Relaxed point defects in P2S3 (P21/c)

Each is one defect in a periodic cell, named by the atoms that it adds and removes. Nearby atoms may have rearranged, and its site needn't be the most stable one. Unless it was free, the lattice is the bulk crystal's, which may come from another functional.

Bi in place of one P atom (BiP31S48, charge +2), relaxed in HSE06:
80
Lattice="-4.3182 0 -11.1581 0 -11.9927 0 -13.9834 0 0.1037" pbc="T T T"
S -8.698 -4.345 -10.748
S -15.784 -4.175 -10.656
P -6.451 -11.418 -10.472
P -13.253 -11.272 -10.535
S -4.318 -11.442 -10.008
S -11.39 -10.425 -10.021
S -11.759 -4.686 -9.871
S -4.856 -4.653 -9.855
P -6.67 -1.454 -9.459
S -4.504 -1.468 -9.471
P -13.153 -1.345 -9.542
P -9.786 -5.021 -9.322
S -14.581 -10.238 -9.249
P -16.839 -4.902 -9.238
S -7.306 -10.129 -9.131
S -9.449 -7.027 -8.867
S -16.448 -6.894 -8.779
S -11.255 -1.331 -8.656
P -13.143 -5.378 -8.404
P -6.196 -5.377 -8.357
P -10.798 -11.333 -8.241
S -12.615 -7.349 -7.985
S -5.591 -7.319 -7.917
S -14.341 -1.107 -7.782
S -9.39 -4.139 -7.473
S -7.27 -1.003 -7.532
P -14.077 -11.078 -7.433
S -16.435 -4.019 -7.383
P -7.022 -10.914 -7.186
P -10.68 -7.286 -7.178
P -3.641 -7.188 -7.161
Bi -3.345 -0.02 -7.24
S -12.205 -10.623 -6.757
S -12.564 -4.481 -6.607
S -5.603 -4.426 -6.59
S -5.178 -10.432 -6.39
P -10.637 -5.225 -6.176
P -3.661 -5.13 -6.163
S -15.365 -10.428 -6.059
S -8.31 -10.153 -6.001
S -9.846 -1.513 -5.226
S -3.251 -1.689 -5.138
P -14.712 -6.69 -4.891
P -7.683 -6.663 -4.858
S -12.801 -7.496 -4.515
S -12.951 -1.277 -4.475
S -5.728 -7.329 -4.416
S -6.238 -1.166 -4.203
P -14.632 -4.683 -3.789
P -7.761 -4.628 -3.809
P -11.012 -0.926 -3.826
S -1.972 -7.817 -3.731
S -8.894 -7.829 -3.605
P -4.289 -0.858 -3.643
S -10.766 -10.926 -3.273
S -3.757 -10.907 -3.243
S -12.671 -4.678 -3.06
S -5.829 -4.484 -3.014
P -14.4 -0.662 -3.044
P -12.17 -6.668 -2.702
P -7.543 -0.41 -2.686
P -5.198 -6.428 -2.604
S -13.967 -10.705 -2.456
S -6.905 -10.46 -2.305
S -1.844 -5.023 -2.195
S -8.963 -4.995 -2.121
S -10.661 -1.894 -2.012
S -3.776 -1.833 -1.897
P -1.521 -7.054 -1.838
P -8.539 -6.996 -1.727
P -12.051 -10.79 -1.61
P -4.969 -10.599 -1.524
S -13.892 -1.7 -1.32
S -13.526 -7.388 -1.22
S -6.554 -7.231 -1.166
S -6.91 -1.393 -0.948
P -12.016 -0.916 -0.749
P -4.962 -0.69 -0.569
S -2.599 -7.825 -0.455
S -9.62 -7.774 -0.347

Bi in place of one P atom (BiP31S48, charge +1, atomic moments summing to 0.5 μB), loosely relaxed in HSE06:
80
Lattice="-4.3182 0 -11.1581 0 -11.9927 0 -13.9834 0 0.1037" pbc="T T T"
S -8.746 -4.347 -10.751
S -15.765 -4.251 -10.682
P -6.76 -11.423 -10.574
P -13.222 -11.241 -10.574
S -11.322 -10.481 -10.052
S -11.794 -4.697 -9.86
S -4.842 -4.712 -9.917
S -3.954 -11.405 -9.825
P -13.229 -1.315 -9.592
P -6.688 -1.356 -9.477
S -4.511 -1.335 -9.364
S -14.482 -10.151 -9.278
P -16.839 -4.956 -9.267
P -9.817 -5.028 -9.318
S -7.481 -10.116 -9.168
S -9.473 -7.032 -8.864
S -16.441 -6.943 -8.778
S -11.329 -1.396 -8.718
P -13.154 -5.382 -8.37
P -6.184 -5.421 -8.419
P -10.77 -11.429 -8.275
S -12.629 -7.353 -7.949
S -5.6 -7.361 -7.946
S -14.4 -1.031 -7.828
S -7.383 -0.965 -7.567
P -14.046 -11.013 -7.456
S -9.396 -4.142 -7.477
S -16.455 -4.047 -7.423
Bi -3.407 -11.922 -7.295
P -7.149 -10.882 -7.228
P -10.687 -7.284 -7.162
P -3.657 -7.22 -7.175
S -12.14 -10.673 -6.787
S -5.623 -4.45 -6.651
S -12.569 -4.469 -6.585
S -5.314 -10.405 -6.435
P -10.641 -5.218 -6.172
P -3.684 -5.148 -6.203
S -15.288 -10.312 -6.094
S -8.45 -10.136 -6.028
S -9.947 -1.545 -5.285
S -3.128 -1.794 -4.982
P -14.695 -6.704 -4.876
P -7.674 -6.679 -4.873
S -12.779 -7.496 -4.497
S -5.722 -7.353 -4.438
S -13.013 -1.248 -4.401
S -6.149 -1.224 -4.2
P -14.626 -4.68 -3.806
P -7.735 -4.633 -3.846
P -11.041 -0.942 -3.833
S -1.954 -7.823 -3.708
S -8.885 -7.83 -3.606
P -4.201 -0.962 -3.577
S -10.735 -10.948 -3.274
S -3.727 -10.98 -3.193
S -12.669 -4.655 -3.068
S -5.8 -4.489 -3.06
P -14.373 -0.632 -2.878
P -7.524 -0.429 -2.78
P -12.165 -6.641 -2.691
P -5.191 -6.435 -2.637
S -6.896 -10.476 -2.377
S -13.893 -10.683 -2.307
S -1.841 -5.001 -2.211
S -8.933 -4.979 -2.15
S -10.617 -1.92 -2.05
P -1.51 -7.025 -1.828
P -8.515 -6.977 -1.742
S -3.817 -1.842 -1.743
P -11.94 -10.801 -1.55
P -4.986 -10.616 -1.528
S -13.514 -7.357 -1.203
S -6.533 -7.222 -1.179
S -13.794 -1.676 -1.18
S -6.989 -1.384 -0.999
P -11.88 -0.926 -0.688
P -5.05 -0.661 -0.497
S -2.59 -7.77 -0.435
S -9.588 -7.734 -0.346
